Relaxed crystal structures

RbIn5S8 (C2/m), relaxed in r2SCAN+rVV10:
{"group": "C2/m", "cell": {"a": 19.026, "b": 3.861, "c": 9.249, "beta": 103}, "sites": [["Rb", "2a", 0, 0, 0], ["In", "2d", 0, 0.5, 0.5], ["In", "4i", 0.1492, 0, 0.4254], ["In", "4i", 0.2097, 0, 0.8399], ["S", "4i", 0.0826, 0, 0.6353], ["S", "4i", 0.2649, 0, 0.3484], ["S", "4i", 0.3351, 0, 0.0166], ["S", "4i", 0.4254, 0, 0.7053]]}

Rb2In3 (I4/mmm), relaxed in r2SCAN+rVV10:
{"group": "I4/mmm", "cell": {"a": 6.863, "c": 15.74}, "sites": [["Rb", "4d", 0, 0.5, 0.25], ["Rb", "4e", 0, 0, 0.3907], ["In", "8i", 0.296, 0, 0], ["In", "4e", 0, 0, 0.1479]]}

Tl4InS3 (I4/m), relaxed in r2SCAN+rVV10:
{"group": "I4/m", "cell": {"a": 7.977, "c": 13.424}, "sites": [["In", "2a", 0, 0, 0], ["In", "2b", 0, 0, 0.5], ["Tl", "16i", 0.1457, 0.6595, 0.149], ["S", "4e", 0, 0, 0.1931], ["S", "8h", 0.3137, 0.8591, 0]]}

KTl8InS6 (I4/m), relaxed in r2SCAN+rVV10:
{"group": "I4/m", "cell": {"a": 8.164, "c": 13.042}, "sites": [["In", "2a", 0, 0, 0], ["K", "2b", 0, 0, 0.5], ["Tl", "16i", 0.1336, 0.6662, 0.1513], ["S", "4e", 0, 0, 0.1996], ["S", "8h", 0.3062, 0.8598, 0]]}

Tl5InS3 (P3), relaxed in r2SCAN+rVV10:
{"group": "P3", "cell": {"a": 7.329, "c": 5.621}, "sites": [["In", "1a", 0, 0, 0.27], ["Tl", "1b", "1/3", "2/3", 0.2577], ["Tl", "1c", "2/3", "1/3", 0.2749], ["S", "3d", 0.3082, 0.0088, 0.0088], ["Tl", "3d", 0.6802, 0.993, 0.6975]]}

Rb5InPb8 (R-3m), relaxed in r2SCAN+rVV10:
{"group": "R-3m", "cell": {"a": 7.01, "c": 38.369}, "sites": [["In", "3a", 0, 0, 0], ["Pb", "18h", 0.1583, 0.8417, 0.0648], ["Pb", "6c", 0, 0, 0.1261], ["Rb", "3b", 0, 0, 0.5], ["Rb", "6c", 0, 0, 0.2204], ["Rb", "6c", 0, 0, 0.3187]]}

Rb2Tl2In (I4/mmm), relaxed in r2SCAN+rVV10:
{"group": "I4/mmm", "cell": {"a": 7.101, "c": 15.605}, "sites": [["Rb", "4d", 0, 0.5, 0.25], ["Rb", "4e", 0, 0, 0.3906], ["Tl", "8i", 0.2952, 0, 0], ["In", "4e", 0, 0, 0.1512]]}

Rb2TlIn2 (I4/mmm), relaxed in r2SCAN+rVV10:
{"group": "I4/mmm", "cell": {"a": 6.874, "c": 15.619}, "sites": [["Rb", "4d", 0, 0.5, 0.25], ["Rb", "4e", 0, 0, 0.3915], ["In", "8i", 0.2957, 0, 0], ["Tl", "4e", 0, 0, 0.1537]]}

Rb2Tl2In (Fmm2), relaxed in r2SCAN+rVV10:
{"group": "Fmm2", "cell": {"a": 15.6, "b": 9.868, "c": 9.862}, "sites": [["Rb", "8b", 0.25, 0.25, 0.25], ["Rb", "8d", 0.3917, 0, 0.0033], ["Tl", "8d", 0.1556, 0, -0.0012], ["Tl", "8c", 0, 0.15, 0.1562], ["In", "8c", 0, 0.1459, 0.8612]]}

Rb2Tl2In (P1), relaxed in r2SCAN+rVV10:
{"group": "P1", "cell": {"a": 6.96, "b": 6.967, "c": 9.196, "alpha": 67.73, "beta": 68.52, "gamma": 89.79}, "sites": [["Tl", "1a", 0.281, 0.982, 0.036], ["In", "1a", 0.7214, 0.0455, 0.962], ["Tl", "1a", 0.0241, 0.3253, -0.0255], ["In", "1a", -0.0093, 0.7282, -0.0105], ["Tl", "1a", 0.8041, 0.8724, 0.2959], ["Tl", "1a", 0.1861, 0.1544, 0.6819], ["Rb", "1a", 0.574, 0.6481, 0.7721], ["Rb", "1a", 0.4282, 0.3903, 0.2052], ["Rb", "1a", 0.7788, 0.281, 0.4788], ["Rb", "1a", 0.2158, 0.7477, 0.5008]]}

RbInPb (P4/nmm), relaxed in r2SCAN:
{"group": "P4/nmm", "origin": 2, "cell": {"a": 5.007, "c": 8.968}, "sites": [["In", "2a", 0.75, 0.25, 0], ["Pb", "2c", 0.25, 0.25, 0.2074], ["Rb", "2c", 0.25, 0.25, 0.6646]]}

RbIn3Te4 (P4/mcc), relaxed in r2SCAN+rVV10:
{"group": "P4/mcc", "cell": {"a": 8.634, "c": 7.279}, "sites": [["Rb", "2a", 0, 0, 0.25], ["In", "2c", 0.5, 0.5, 0.25], ["In", "4f", 0, 0.5, 0.25], ["Te", "8m", 0.184, 0.6701, 0]]}

Rb4Tl3In3 (Imm2), relaxed in r2SCAN+rVV10:
{"group": "Imm2", "cell": {"a": 15.609, "b": 6.894, "c": 6.945}, "sites": [["Tl", "2a", 0, 0, 0.305], ["In", "2a", 0, 0, 0.7149], ["In", "4d", 0, 0.2961, 0.0065], ["Tl", "4c", 0.1547, 0, -0.0015], ["Rb", "4c", 0.3916, 0, 0.0034], ["Rb", "4c", 0.2499, 0, 0.4995]]}
